Relaxed structures from a DFT study of the reaction H* + H* → H2(g) (recombinative desorption) at neighbouring atoms of two dimers in one row (Si-H and Si-H) on H-covered Si(001)-2×1, with one As atom just under the site

They can include metastable forms and reference structures, such as a clean host or a free molecule. Learned potentials proposed many of the starting structures, and made any amorphous part.

A slab (AsH50Si111, net moment 1 μB), relaxed in r2SCAN+rVV10 with the first 64 atoms held:
162
Lattice="15.3748 0 0 0 15.3748 0 0 0 25" pbc="T T F"
H 1.922 0.789 6
H 5.766 0.789 6
H 9.609 0.789 6
H 13.453 0.789 6
H 1.922 3.055 6
H 5.766 3.055 6
H 9.609 3.055 6
H 13.453 3.055 6
H 1.922 4.633 6
H 5.766 4.633 6
H 9.609 4.633 6
H 13.453 4.633 6
H 1.922 6.899 6
H 5.766 6.899 6
H 9.609 6.899 6
H 13.453 6.899 6
H 1.922 8.476 6
H 5.766 8.476 6
H 9.609 8.476 6
H 13.453 8.476 6
H 1.922 10.742 6
H 5.766 10.742 6
H 9.609 10.742 6
H 13.453 10.742 6
H 1.922 12.32 6
H 5.766 12.32 6
H 9.609 12.32 6
H 13.453 12.32 6
H 1.922 14.586 6
H 5.766 14.586 6
H 9.609 14.586 6
H 13.453 14.586 6
Si 1.922 1.922 6.968
Si 5.766 1.922 6.968
Si 9.609 1.922 6.968
Si 13.453 1.922 6.968
Si 1.922 5.766 6.968
Si 5.766 5.766 6.968
Si 9.609 5.766 6.968
Si 13.453 5.766 6.968
Si 1.922 9.609 6.968
Si 5.766 9.609 6.968
Si 9.609 9.609 6.968
Si 13.453 9.609 6.968
Si 1.922 13.453 6.968
Si 5.766 13.453 6.968
Si 9.609 13.453 6.968
Si 13.453 13.453 6.968
Si 0 1.922 8.327
Si 3.844 1.922 8.327
Si 7.687 1.922 8.327
Si 11.531 1.922 8.327
Si 0 5.766 8.327
Si 3.844 5.766 8.327
Si 7.687 5.766 8.327
Si 11.531 5.766 8.327
Si 0 9.609 8.327
Si 3.844 9.609 8.327
Si 7.687 9.609 8.327
Si 11.531 9.609 8.327
Si 0 13.453 8.327
Si 3.844 13.453 8.327
Si 7.687 13.453 8.327
Si 11.531 13.453 8.327
Si 3.878 0 9.683
Si 7.658 0 9.685
Si 11.565 -0.001 9.684
Si 15.344 -0.001 9.681
Si 3.872 3.842 9.678
Si 7.658 3.845 9.68
Si 11.561 3.847 9.688
Si 15.342 3.844 9.683
Si 3.871 7.689 9.68
Si 7.658 7.686 9.681
Si 11.56 7.684 9.689
Si 15.341 7.688 9.682
Si 3.88 11.531 9.682
Si 7.659 11.531 9.685
Si 11.566 11.532 9.684
Si 15.345 11.532 9.683
Si 1.923 -0.001 10.955
Si 1.922 3.84 10.957
Si 9.602 3.836 10.97
Si 1.921 7.69 10.957
Si 9.602 7.694 10.972
Si 1.926 11.532 10.955
Si 9.613 11.536 10.961
Si 9.613 15.369 10.96
Si 5.765 3.83 11.107
Si 13.455 3.844 11.123
Si 5.765 7.7 11.108
Si 13.454 7.688 11.123
Si 5.769 11.536 11.124
Si 13.458 11.535 11.122
Si 5.767 15.37 11.124
Si 13.457 15.37 11.122
Si 1.925 1.919 12.271
Si 9.618 1.914 12.271
Si 1.924 5.765 12.267
Si 9.654 5.765 12.277
Si 1.925 9.612 12.271
Si 9.619 9.617 12.273
Si 1.925 13.453 12.272
Si 9.612 13.453 12.277
Si 5.701 5.764 12.447
Si 5.77 1.919 12.522
Si 13.459 1.918 12.519
Si 13.463 5.767 12.517
Si 5.77 9.611 12.524
Si 13.459 9.613 12.52
Si 5.771 13.452 12.527
Si 13.454 13.454 12.526
Si 0.113 1.919 13.764
Si 3.739 1.919 13.762
Si 7.806 1.904 13.756
Si 11.431 1.912 13.76
Si 0.115 5.765 13.764
Si 3.731 5.765 13.769
As 7.794 5.763 13.79
Si 11.449 5.766 13.795
Si 0.113 9.611 13.764
Si 3.739 9.613 13.763
Si 7.807 9.626 13.759
Si 11.431 9.619 13.763
Si 0.112 13.453 13.764
Si 3.739 13.452 13.764
Si 7.799 13.452 13.768
Si 11.425 13.453 13.769
Si 0.722 -0.001 14.984
Si 8.414 -0.001 14.982
Si 10.817 0.001 14.983
Si 0.721 3.842 14.982
Si 3.13 3.838 14.983
Si 8.482 3.756 14.994
Si 10.855 3.821 14.989
Si 0.722 7.688 14.982
Si 3.131 7.692 14.983
Si 10.858 7.709 14.992
Si 8.482 7.77 14.993
Si 0.722 11.532 14.984
Si 3.13 11.532 14.985
Si 8.412 11.533 14.985
Si 10.815 11.531 14.984
Si 3.13 15.373 14.984
H 7.87 3.92 16.344
H 7.869 7.605 16.342
H 0.188 0.001 16.379
H 3.667 0.002 16.377
H 7.871 0.009 16.373
H 11.357 0.008 16.375
H 0.19 3.844 16.377
H 3.669 3.845 16.375
H 11.387 3.83 16.384
H 0.19 7.686 16.377
H 3.669 7.686 16.375
H 11.393 7.693 16.385
H 0.187 11.529 16.379
H 3.666 11.53 16.378
H 7.863 11.529 16.372
H 11.359 11.53 16.374
H 9.486 9.221 18.123
H 9.671 9.937 18.055

A slab (AsH48Si111, net moment 1 μB), relaxed in r2SCAN+rVV10 with the first 64 atoms held:
160
Lattice="15.3748 0 0 0 15.3748 0 0 0 25" pbc="T T F"
H 1.922 0.789 6
H 5.766 0.789 6
H 9.609 0.789 6
H 13.453 0.789 6
H 1.922 3.055 6
H 5.766 3.055 6
H 9.609 3.055 6
H 13.453 3.055 6
H 1.922 4.633 6
H 5.766 4.633 6
H 9.609 4.633 6
H 13.453 4.633 6
H 1.922 6.899 6
H 5.766 6.899 6
H 9.609 6.899 6
H 13.453 6.899 6
H 1.922 8.476 6
H 5.766 8.476 6
H 9.609 8.476 6
H 13.453 8.476 6
H 1.922 10.742 6
H 5.766 10.742 6
H 9.609 10.742 6
H 13.453 10.742 6
H 1.922 12.32 6
H 5.766 12.32 6
H 9.609 12.32 6
H 13.453 12.32 6
H 1.922 14.586 6
H 5.766 14.586 6
H 9.609 14.586 6
H 13.453 14.586 6
Si 1.922 1.922 6.968
Si 5.766 1.922 6.968
Si 9.609 1.922 6.968
Si 13.453 1.922 6.968
Si 1.922 5.766 6.968
Si 5.766 5.766 6.968
Si 9.609 5.766 6.968
Si 13.453 5.766 6.968
Si 1.922 9.609 6.968
Si 5.766 9.609 6.968
Si 9.609 9.609 6.968
Si 13.453 9.609 6.968
Si 1.922 13.453 6.968
Si 5.766 13.453 6.968
Si 9.609 13.453 6.968
Si 13.453 13.453 6.968
Si 0 1.922 8.327
Si 3.844 1.922 8.327
Si 7.687 1.922 8.327
Si 11.531 1.922 8.327
Si 0 5.766 8.327
Si 3.844 5.766 8.327
Si 7.687 5.766 8.327
Si 11.531 5.766 8.327
Si 0 9.609 8.327
Si 3.844 9.609 8.327
Si 7.687 9.609 8.327
Si 11.531 9.609 8.327
Si 0 13.453 8.327
Si 3.844 13.453 8.327
Si 7.687 13.453 8.327
Si 11.531 13.453 8.327
Si 3.873 -0.001 9.683
Si 7.655 0 9.683
Si 11.565 0 9.683
Si 15.34 0.001 9.684
Si 3.87 3.845 9.682
Si 7.655 3.843 9.677
Si 11.57 3.844 9.682
Si 15.339 3.845 9.686
Si 3.873 7.687 9.683
Si 7.656 7.688 9.681
Si 11.566 7.687 9.684
Si 15.341 7.687 9.685
Si 3.881 11.529 9.689
Si 7.658 11.531 9.688
Si 11.561 11.532 9.688
Si 15.339 11.531 9.686
Si 9.608 3.831 10.947
Si 1.92 3.844 10.962
Si 1.922 7.69 10.961
Si 9.608 7.714 10.957
Si 1.922 11.529 10.957
Si 9.608 11.526 10.967
Si 1.919 15.373 10.958
Si 9.61 15.371 10.955
Si 13.452 0.001 11.127
Si 5.767 3.826 11.115
Si 13.451 3.849 11.132
Si 5.767 7.71 11.121
Si 13.454 7.693 11.129
Si 5.772 11.52 11.134
Si 13.45 11.528 11.13
Si 5.763 15.366 11.121
Si 9.655 5.769 12.229
Si 1.916 1.92 12.274
Si 9.61 1.917 12.269
Si 1.929 5.767 12.277
Si 1.923 9.611 12.278
Si 9.598 9.62 12.304
Si 1.92 13.451 12.274
Si 9.609 13.45 12.276
Si 5.751 1.911 12.521
Si 13.449 1.925 12.529
Si 5.732 5.764 12.482
Si 13.444 5.774 12.533
Si 13.44 9.608 12.539
Si 5.764 13.448 12.527
Si 13.45 13.454 12.527
Si 5.791 9.609 12.556
Si 7.784 1.912 13.747
As 7.818 5.845 13.743
Si 0.106 1.922 13.77
Si 3.727 1.917 13.768
Si 11.415 1.925 13.77
Si 0.11 5.77 13.772
Si 3.739 5.768 13.789
Si 11.405 5.808 13.784
Si 7.809 9.498 13.817
Si 0.106 9.608 13.766
Si 3.741 9.609 13.766
Si 11.412 9.587 13.787
Si 3.733 13.449 13.766
Si 7.79 13.44 13.768
Si 0.106 13.451 13.766
Si 11.421 13.452 13.768
Si 8.398 3.846 14.938
Si 8.419 11.49 14.915
Si 10.81 0 14.986
Si 0.718 3.845 14.988
Si 3.127 3.837 14.992
Si 10.803 3.863 14.966
Si 0.72 7.691 14.991
Si 3.13 7.698 14.997
Si 10.695 7.698 15.013
Si 0.717 11.529 14.986
Si 3.126 11.528 14.988
Si 10.814 11.526 14.98
Si 0.715 15.372 14.987
Si 3.123 15.369 14.988
Si 8.402 15.372 14.988
Si 8.255 7.683 15.334
H 7.799 3.988 16.295
H 11.364 7.664 16.349
H 0.18 -0.001 16.381
H 3.66 0.001 16.38
H 7.863 0.015 16.379
H 11.34 0.008 16.382
H 0.186 3.844 16.383
H 3.662 3.834 16.386
H 11.283 3.866 16.379
H 0.185 7.686 16.384
H 3.665 7.692 16.39
H 0.182 11.531 16.38
H 3.66 11.532 16.381
H 11.346 11.548 16.374
H 9.133 9.436 17.825
H 9.572 9.986 18.066
